Relaxed point defects in Pt3Sn5Pb4O24 (P2)

Each is one defect in a periodic cell, named by the atoms that it adds and removes. Nearby atoms may have rearranged, and its site needn't be the most stable one. Unless it was free, the lattice is the bulk crystal's, which may come from another functional.

Pt in place of one O atom (O47Pb8Pt7Sn10, charge +2), loosely relaxed in r2SCAN:
72
Lattice="0.0036 0 9.5597 9.5604 0 0.0035 0 9.7822 0" pbc="T T T"
Pb 9.536 6.519 0.033
O 8.563 8.285 0.919
O 8.952 1.591 0.982
O 8.675 4.835 1.02
O 3.897 4.865 0.977
O 3.912 8.219 0.993
O 1.464 9.516 1.219
O 1.515 3.391 1.332
O 6.521 3.359 1.346
O 6.386 6.511 1.413
O 6.031 0.251 1.498
O 1.546 6.448 1.546
Pt 4.53 1.762 2.015
Pb 1.985 1.508 2.193
Pt 2.445 4.84 2.341
Pt 7.199 4.927 2.376
Sn 2.428 8.091 2.432
Sn 7.125 8.171 2.402
Pb 7.477 1.712 2.496
O 3.453 3.207 3.121
O 3.244 6.42 3.312
O 7.958 6.534 3.319
O 8.071 3.483 3.438
O 3.177 9.684 3.448
O 8.039 9.695 3.443
O 5.697 4.827 3.739
O 5.614 8.236 3.747
O 0.67 1.617 3.802
O 0.997 4.77 3.767
O 0.818 8.236 3.758
O 5.689 1.643 3.888
Pb 0.027 6.489 4.719
Sn 0.019 3.305 4.841
Sn 4.813 3.305 4.828
Pb 4.801 6.497 4.787
Sn 4.716 9.75 4.82
Pt 9.552 9.757 4.78
O 8.77 1.598 5.708
O 3.95 1.655 5.703
O 3.845 4.818 5.774
O 8.679 4.853 5.815
O 3.885 8.169 5.816
O 8.767 8.223 5.773
O 1.485 9.717 6.091
O 1.543 3.358 6.195
O 6.348 3.363 6.169
O 1.575 6.446 6.219
O 6.41 6.497 6.203
O 6.264 9.689 6.176
Pb 2.361 1.626 7.136
Pb 7.159 1.625 7.135
Sn 2.302 8.119 7.131
Sn 7.229 8.151 7.148
Pt 2.389 4.885 7.182
Pt 7.188 4.903 7.153
O 8.014 3.351 8.136
O 3.139 6.5 8.132
O 7.989 6.482 8.084
O 3.191 9.687 8.146
O 3.225 3.337 8.181
O 7.997 9.764 8.227
O 5.688 4.847 8.494
O 0.907 4.858 8.523
O 0.722 8.209 8.493
O 0.801 1.583 8.602
O 5.486 1.634 8.56
O 5.712 8.218 8.556
Sn 4.736 9.739 9.436
Sn 4.825 3.323 9.521
Sn 9.554 3.301 9.477
Pb 4.791 6.523 9.518
Pt 9.522 9.751 9.499

Pt in place of one O atom (O47Pb8Pt7Sn10, charge +4), loosely relaxed in r2SCAN:
72
Lattice="0.0036 0 9.5597 9.5604 0 0.0035 0 9.7822 0" pbc="T T T"
Pb 9.482 6.497 0.097
O 3.88 4.845 0.933
O 8.506 4.76 0.946
O 8.528 8.286 0.914
O 8.975 1.621 1.017
O 3.947 8.236 0.968
O 1.492 9.567 1.233
O 1.535 3.473 1.284
O 6.05 0.281 1.531
O 6.13 3.128 1.528
O 6.25 6.46 1.487
O 1.538 6.466 1.571
Pb 1.851 1.619 2.126
Pt 4.636 1.742 2.153
Pt 2.47 4.869 2.339
Pt 7.081 4.859 2.393
Sn 2.485 8.136 2.377
Sn 7.088 8.106 2.382
Pb 7.581 1.614 2.61
O 3.473 0.246 3.104
O 3.434 3.161 3.139
O 8.062 6.429 3.129
O 3.3 6.467 3.259
O 8.085 3.452 3.383
O 8.1 9.571 3.432
O 0.691 1.626 3.836
O 1.047 4.758 3.791
O 5.678 4.832 3.824
O 5.626 8.237 3.77
O 1.014 8.283 3.827
O 5.814 1.649 4.016
Pb 0.068 6.482 4.661
Pb 4.757 6.519 4.838
Pt 0.02 9.749 4.778
Sn 4.79 3.305 4.874
Sn 9.559 3.314 4.863
Sn 4.802 9.779 4.852
O 8.674 1.576 5.608
O 3.736 8.248 5.645
O 3.926 1.645 5.692
O 3.757 4.82 5.74
O 8.603 4.876 5.722
O 8.778 8.199 5.713
O 1.451 9.754 6.137
O 1.425 3.355 6.299
O 6.269 3.365 6.259
O 1.509 6.46 6.26
O 6.36 6.512 6.261
O 6.254 9.651 6.267
Pb 2.361 1.62 7.144
Pb 7.158 1.617 7.122
Pt 7.191 4.903 7.143
Sn 2.267 8.139 7.136
Pt 2.348 4.904 7.178
Sn 7.307 8.128 7.17
O 3.207 6.52 8.033
O 8.07 6.454 8.03
O 3.208 3.344 8.13
O 8.051 3.33 8.065
O 3.24 9.674 8.131
O 8.034 9.778 8.222
O 0.699 8.207 8.52
O 5.469 1.639 8.594
O 5.775 4.844 8.56
O 0.916 4.893 8.571
O 5.828 8.182 8.633
O 0.877 1.579 8.698
Sn 4.762 3.341 9.418
Sn 9.54 3.316 9.428
Sn 4.807 9.709 9.406
Pb 4.782 6.516 9.482
Pt 9.525 9.757 9.52

Pt in place of one O atom (O47Pb8Pt7Sn10, charge +1, atomic moments summing to 0.9 μB), loosely relaxed in r2SCAN:
72
Lattice="0.0036 0 9.5597 9.5604 0 0.0035 0 9.7822 0" pbc="T T T"
Sn 4.786 3.294 0.013
Pb 0.005 6.516 0.008
O 8.674 8.254 0.95
O 9.026 1.589 1.043
O 8.692 4.837 1.027
O 3.905 4.88 1.036
O 3.939 8.17 1.018
O 1.494 9.531 1.195
O 6.535 3.353 1.326
O 1.506 3.475 1.293
O 6.319 0.033 1.41
O 6.437 6.492 1.39
O 1.562 6.485 1.523
Pt 4.37 1.631 1.926
Pb 1.868 1.583 2.154
Pt 2.417 4.883 2.385
Pt 7.206 4.907 2.373
Sn 2.436 8.125 2.428
Sn 7.164 8.167 2.378
Pb 7.403 1.665 2.455
O 3.299 3.285 3.268
O 7.949 6.522 3.339
O 8.049 3.429 3.437
O 3.177 6.452 3.383
O 3.23 9.714 3.408
O 8.042 9.701 3.492
O 5.68 4.825 3.712
O 5.626 8.225 3.731
O 0.661 1.63 3.832
O 5.609 1.646 3.802
O 0.924 4.792 3.755
O 0.823 8.265 3.76
Pb 0.027 6.513 4.725
Sn 4.771 3.299 4.793
Pb 4.823 6.505 4.769
Sn 4.734 9.75 4.802
Pt 9.555 9.773 4.804
Sn 9.547 3.31 4.863
O 4.006 1.645 5.747
O 8.791 1.601 5.765
O 3.895 4.835 5.817
O 8.677 4.869 5.836
O 3.897 8.174 5.803
O 8.786 8.232 5.806
O 6.361 3.365 6.113
O 1.528 9.73 6.08
O 6.297 9.676 6.137
O 1.575 3.361 6.154
O 1.589 6.464 6.21
O 6.417 6.501 6.203
Pb 7.126 1.622 7.127
Sn 2.33 8.134 7.133
Pb 2.382 1.629 7.152
Pt 2.395 4.894 7.169
Pt 7.167 4.897 7.156
Sn 7.228 8.15 7.169
O 7.99 3.343 8.138
O 7.944 6.469 8.125
O 3.207 3.35 8.189
O 3.118 6.501 8.152
O 3.209 9.684 8.162
O 7.994 9.761 8.233
O 0.698 8.223 8.439
O 5.654 4.815 8.495
O 0.871 4.855 8.469
O 5.675 8.223 8.538
O 0.779 1.599 8.584
O 5.51 1.634 8.55
Sn 9.531 3.309 9.465
Pb 4.806 6.51 9.522
Sn 4.746 9.75 9.505
Pt 9.538 9.749 9.497

Pt in place of one O atom (O47Pb8Pt7Sn10, charge +3, atomic moments summing to 1 μB), loosely relaxed in r2SCAN:
72
Lattice="0.0036 0 9.5597 9.5604 0 0.0035 0 9.7822 0" pbc="T T T"
Pb 9.505 6.496 0.057
O 8.836 1.626 0.907
O 3.842 4.833 0.941
O 8.463 4.781 0.897
O 3.888 8.225 0.943
O 8.543 8.252 0.86
O 1.385 9.595 1.338
O 1.405 3.521 1.379
O 6.263 0.054 1.488
O 6.1 3.111 1.523
O 6.223 6.455 1.52
O 1.518 6.496 1.551
Pt 4.577 1.645 2.114
Pb 1.954 1.666 2.113
Pt 7.085 4.849 2.381
Pt 2.426 4.908 2.373
Sn 7.124 8.108 2.363
Sn 2.443 8.153 2.373
Pb 7.542 1.582 2.562
O 3.488 0.132 3.139
O 8.068 6.42 3.125
O 3.302 3.303 3.267
O 8.117 3.42 3.327
O 3.292 6.495 3.26
O 8.197 9.575 3.387
O 0.782 1.618 3.85
O 1.01 4.813 3.806
O 5.697 4.824 3.828
O 5.703 8.228 3.826
O 5.757 1.645 3.931
O 1.04 8.269 3.888
Pb 0.034 6.502 4.71
Sn 0.017 3.302 4.824
Pb 4.774 6.522 4.808
Pt 0.042 9.759 4.779
Sn 4.794 9.762 4.848
Sn 4.75 3.317 4.851
O 8.669 1.588 5.581
O 3.925 1.639 5.672
O 8.597 4.851 5.71
O 3.767 8.233 5.685
O 8.738 8.223 5.698
O 3.802 4.852 5.787
O 6.251 3.356 6.235
O 6.364 6.509 6.24
O 1.441 9.752 6.184
O 1.466 3.36 6.258
O 1.517 6.474 6.277
O 6.252 9.676 6.252
Pb 7.164 1.624 7.122
Pt 7.184 4.9 7.125
Pb 2.366 1.624 7.151
Pt 2.356 4.908 7.182
Sn 2.31 8.149 7.161
Sn 7.264 8.133 7.164
O 8.059 3.34 8.04
O 8.075 6.461 7.998
O 3.219 3.344 8.139
O 3.19 6.51 8.072
O 3.281 9.703 8.138
O 8.088 9.762 8.152
O 5.523 1.647 8.619
O 0.907 4.87 8.556
O 5.769 4.854 8.556
O 0.793 8.216 8.573
O 5.776 8.194 8.605
O 0.916 1.595 8.745
Sn 4.777 3.345 9.433
Sn 9.517 3.315 9.448
Pb 4.771 6.516 9.511
Sn 4.82 9.734 9.48
Pt 9.525 9.76 9.516

Sn in place of one O atom (O47Pb8Pt6Sn11, charge +2), loosely relaxed in r2SCAN:
72
Lattice="0.0036 0 9.5597 9.5604 0 0.0035 0 9.7822 0" pbc="T T T"
Pb 4.705 6.501 0.088
O 4.231 1.636 0.936
O 3.801 8.272 0.944
O 8.736 1.576 0.989
O 8.665 4.83 0.991
O 8.726 8.234 0.991
O 3.819 4.765 1.061
O 6.337 3.406 1.333
O 6.259 9.595 1.334
O 1.367 0.04 1.407
O 6.356 6.446 1.525
O 1.528 6.457 1.466
O 1.332 3.228 1.565
Pb 6.813 1.606 2.263
Pt 7.239 4.862 2.384
Sn 2.317 8.142 2.355
Sn 7.234 8.124 2.413
Pt 2.327 4.885 2.451
Sn 0.412 1.516 2.614
Pb 3.134 1.658 2.697
O 8.09 0.084 3.29
O 8.219 3.177 3.267
O 3.183 6.473 3.29
O 8.064 6.455 3.285
O 3.355 9.437 3.52
O 3.247 3.575 3.646
O 0.748 8.275 3.696
O 5.351 1.649 3.777
O 5.78 4.794 3.794
O 0.852 4.877 3.823
O 5.81 8.231 3.874
Pt 0.02 0.065 4.709
Pb 4.816 6.502 4.733
Pb 9.561 6.614 4.824
Sn 4.793 9.706 4.933
Sn 4.815 3.358 4.953
Sn 9.456 3.468 4.961
O 8.921 1.691 5.721
O 3.972 1.648 5.771
O 8.655 4.971 5.935
O 3.989 8.135 5.921
O 8.747 8.238 5.878
O 3.993 4.91 5.975
O 1.546 9.722 6.023
O 1.56 3.395 6.147
O 6.468 3.351 6.131
O 1.637 6.495 6.218
O 6.432 6.479 6.184
O 6.369 9.749 6.182
Pb 2.298 1.631 7.136
Pb 7.291 1.633 7.186
Pt 2.401 4.917 7.194
Pt 7.148 4.924 7.217
Sn 7.177 8.121 7.171
Sn 2.364 8.153 7.169
O 3.214 9.747 8.149
O 3.141 3.335 8.213
O 7.991 3.385 8.22
O 3.079 6.498 8.226
O 7.891 6.486 8.198
O 8.016 9.699 8.236
O 5.622 1.647 8.52
O 0.884 4.852 8.485
O 5.613 4.879 8.508
O 5.624 8.143 8.52
O 0.806 8.261 8.543
O 0.666 1.603 8.551
Sn 4.784 3.305 9.445
Sn 4.803 9.746 9.42
Sn 0.03 3.325 9.495
Pb 9.554 6.515 9.544
Pt 9.516 9.756 9.523

Sn in place of one O atom (O47Pb8Pt6Sn11, charge +4), loosely relaxed in r2SCAN:
72
Lattice="0.0036 0 9.5597 9.5604 0 0.0035 0 9.7822 0" pbc="T T T"
Pb 4.693 6.495 0.104
O 4.153 1.63 0.855
O 8.714 1.606 0.961
O 8.713 4.806 1.032
O 8.784 8.249 1.036
O 3.784 8.289 0.953
O 3.811 4.742 1.077
O 6.322 3.405 1.323
O 6.246 9.592 1.331
O 1.403 0.147 1.495
O 1.548 6.428 1.49
O 6.367 6.438 1.52
O 1.417 3.13 1.65
Pb 6.788 1.604 2.228
Pt 7.235 4.846 2.388
Sn 2.305 8.142 2.351
Sn 7.238 8.121 2.409
Pt 2.315 4.849 2.47
Sn 0.28 1.549 2.646
Pb 3.185 1.656 2.609
O 8.1 0.103 3.288
O 8.197 3.149 3.277
O 8.036 6.448 3.306
O 3.146 6.471 3.318
O 3.258 9.585 3.511
O 3.141 3.446 3.633
O 5.303 1.651 3.721
O 0.748 8.278 3.695
O 0.826 4.836 3.821
O 5.725 4.769 3.757
O 5.761 8.265 3.834
Pt 0.036 0.047 4.738
Pb 4.835 6.505 4.715
Pb 0.018 6.597 4.796
Sn 4.8 9.724 4.943
Sn 4.827 3.338 4.962
Sn 9.436 3.456 5.011
O 3.982 1.648 5.768
O 8.932 1.661 5.76
O 3.936 8.139 5.834
O 8.771 8.291 5.828
O 3.941 4.896 5.891
O 8.65 4.993 5.931
O 1.55 9.715 6.029
O 6.483 3.349 6.132
O 1.549 3.392 6.168
O 6.44 6.501 6.176
O 6.371 9.758 6.206
O 1.589 6.494 6.254
Pb 2.307 1.632 7.136
Pb 7.307 1.63 7.222
Pt 2.404 4.915 7.187
Pt 7.152 4.938 7.206
Sn 2.368 8.144 7.171
Sn 7.197 8.133 7.173
O 3.249 9.744 8.1
O 3.175 3.337 8.175
O 8.016 3.406 8.194
O 3.11 6.496 8.197
O 7.932 6.497 8.169
O 8.064 9.681 8.261
O 0.934 4.848 8.537
O 5.619 4.9 8.497
O 5.638 8.121 8.521
O 0.683 1.613 8.562
O 5.657 1.647 8.57
O 0.876 8.276 8.621
Sn 4.793 3.328 9.419
Sn 4.812 9.723 9.388
Sn 0.036 3.322 9.487
Pt 9.557 0.001 9.551
Pb 0.004 6.518 9.554

Sn in place of one O atom (O47Pb8Pt6Sn11, charge +3, atomic moments summing to 0.9 μB), loosely relaxed in r2SCAN:
72
Lattice="0.0036 0 9.5597 9.5604 0 0.0035 0 9.7822 0" pbc="T T T"
Pb 4.699 6.5 0.097
O 4.227 1.634 0.927
O 8.722 1.59 0.971
O 8.7 4.82 1.02
O 8.768 8.241 1.021
O 3.793 8.28 0.95
O 3.822 4.756 1.075
O 6.343 3.408 1.318
O 6.267 9.591 1.324
O 1.386 0.089 1.439
O 1.544 6.443 1.47
O 6.368 6.443 1.519
O 1.368 3.19 1.596
Pb 6.795 1.606 2.241
Pt 7.242 4.854 2.389
Sn 2.308 8.14 2.352
Sn 7.242 8.123 2.414
Pt 2.321 4.867 2.459
Sn 0.345 1.531 2.617
Pb 3.151 1.651 2.664
O 8.1 0.097 3.288
O 8.211 3.162 3.275
O 3.165 6.471 3.303
O 8.045 6.452 3.306
O 3.311 9.493 3.52
O 3.188 3.524 3.647
O 5.332 1.648 3.749
O 0.743 8.274 3.694
O 5.747 4.78 3.769
O 0.831 4.86 3.815
O 5.787 8.248 3.852
Pt 0.028 0.05 4.73
Pb 4.827 6.503 4.723
Pb 0.007 6.605 4.815
Sn 4.801 9.715 4.939
Sn 4.827 3.345 4.956
Sn 9.448 3.465 4.988
O 8.939 1.677 5.749
O 3.979 1.648 5.769
O 3.98 4.899 5.942
O 3.978 8.137 5.891
O 8.765 8.262 5.865
O 8.673 4.982 5.961
O 1.557 9.715 6.02
O 6.492 3.35 6.118
O 1.572 3.395 6.14
O 1.638 6.496 6.215
O 6.454 6.487 6.165
O 6.379 9.757 6.187
Pb 2.298 1.632 7.134
Pb 7.301 1.632 7.207
Pt 2.402 4.916 7.189
Pt 7.148 4.928 7.212
Sn 7.18 8.127 7.17
Sn 2.37 8.15 7.173
O 3.216 9.751 8.139
O 3.135 3.335 8.215
O 7.977 3.395 8.231
O 3.075 6.496 8.226
O 7.895 6.492 8.196
O 8.024 9.688 8.259
O 0.653 1.61 8.539
O 5.615 1.648 8.522
O 0.89 4.848 8.488
O 5.599 4.889 8.488
O 5.615 8.136 8.509
O 0.822 8.269 8.565
Sn 4.785 3.315 9.435
Sn 4.803 9.738 9.408
Sn 0.029 3.323 9.49
Pb 9.561 6.516 9.548
Pt 9.532 9.772 9.534

Sn in place of one O atom (O47Pb8Pt6Sn11, charge +1, atomic moments summing to 0.9 μB), loosely relaxed in r2SCAN:
72
Lattice="0.0036 0 9.5597 9.5604 0 0.0035 0 9.7822 0" pbc="T T T"
Pb 4.709 6.512 0.091
O 4.249 1.645 0.922
O 3.782 8.293 0.931
O 8.75 1.58 1.003
O 3.826 4.769 1.043
O 8.649 4.836 0.987
O 8.729 8.238 1
O 6.314 3.425 1.314
O 6.258 9.605 1.337
O 1.353 0.068 1.437
O 1.538 6.466 1.449
O 1.347 3.256 1.538
O 6.336 6.494 1.514
Pb 6.814 1.626 2.266
Pt 2.341 4.898 2.437
Pt 7.208 4.876 2.375
Sn 7.236 8.14 2.422
Sn 2.308 8.151 2.356
Sn 0.41 1.581 2.662
Pb 3.135 1.635 2.687
O 8.137 3.234 3.247
O 8.089 0.079 3.305
O 3.195 6.484 3.274
O 8.045 6.457 3.282
O 3.37 9.392 3.538
O 3.255 3.583 3.63
O 0.744 8.242 3.7
O 5.347 1.641 3.786
O 5.757 4.802 3.788
O 0.869 4.905 3.803
O 5.827 8.228 3.898
Pt 0.025 0.033 4.718
Pb 4.808 6.506 4.733
Pb 9.545 6.586 4.833
Sn 4.802 3.355 4.945
Sn 9.504 3.428 4.904
Sn 4.793 9.703 4.939
O 8.933 1.664 5.734
O 3.966 1.643 5.774
O 8.664 4.912 5.908
O 4.003 8.129 5.947
O 8.749 8.19 5.908
O 3.99 4.91 5.976
O 1.555 9.701 6.035
O 6.45 3.338 6.131
O 1.573 3.4 6.156
O 1.636 6.493 6.231
O 6.433 6.465 6.177
O 6.37 9.739 6.183
Pb 2.288 1.626 7.134
Pb 7.313 1.621 7.177
Pt 2.405 4.917 7.202
Pt 7.154 4.907 7.201
Sn 7.173 8.11 7.173
Sn 2.368 8.151 7.183
O 3.145 3.329 8.212
O 7.991 3.377 8.221
O 3.082 6.499 8.236
O 7.89 6.471 8.194
O 8.017 9.683 8.247
O 3.218 9.754 8.153
O 5.634 1.648 8.503
O 0.881 4.852 8.487
O 5.617 4.887 8.49
O 5.619 8.151 8.512
O 0.664 1.605 8.559
O 0.817 8.264 8.562
Sn 4.791 3.31 9.43
Sn 4.811 9.757 9.418
Sn 0.025 3.328 9.502
Pb 9.548 6.518 9.545
Pt 9.52 9.763 9.541
